Relaxed structures: Bi2Te2Se on MgAl2S4

In the stack, the two sheets are strained by up to about 3% to share a cell.

The stack (Al8Bi6Mg4S16Se3Te6), relaxed in r2SCAN+rVV10:
43
Lattice="7.3912 0 0 -3.6956 6.401 0 0 0 33.8628" pbc="T T F"
S 0 0 7.008
S 3.696 0 7.009
S -1.848 3.2 7.009
S 1.848 3.2 7.008
Al 0 2.134 7.955
Al 3.696 2.134 7.955
Al -1.848 5.334 7.955
Al 1.848 5.334 7.955
S 0 2.134 10.109
S 3.696 2.134 10.109
S -1.848 5.334 10.109
S 1.848 5.334 10.109
Mg 0 0 11.485
Mg 3.696 0 11.486
Mg -1.847 3.201 11.485
Mg 1.848 3.201 11.485
S 1.848 1.066 12.877
S 5.544 1.067 12.877
S 0 4.267 12.876
S 3.695 4.268 12.878
Al 1.847 1.066 15.035
Al 5.546 1.067 15.034
Al 0 4.266 15.033
Al 3.694 4.268 15.035
S 0.001 0.001 15.993
S 1.845 3.197 15.988
S 5.539 3.204 15.984
S 0.007 6.4 15.976
Te 2.764 0.171 19.616
Te -0.917 2.297 19.611
Te 2.777 4.442 19.609
Bi 0.31 0.17 21.379
Bi 4.005 2.304 21.381
Bi 0.31 4.436 21.382
Se 5.234 0.17 23.244
Se 1.543 2.307 23.243
Se -2.151 4.435 23.244
Bi 2.774 0.17 25.107
Bi -0.923 2.303 25.108
Bi 2.774 4.437 25.108
Te 0.309 0.17 26.876
Te 4.006 2.304 26.875
Te 0.31 4.437 26.875
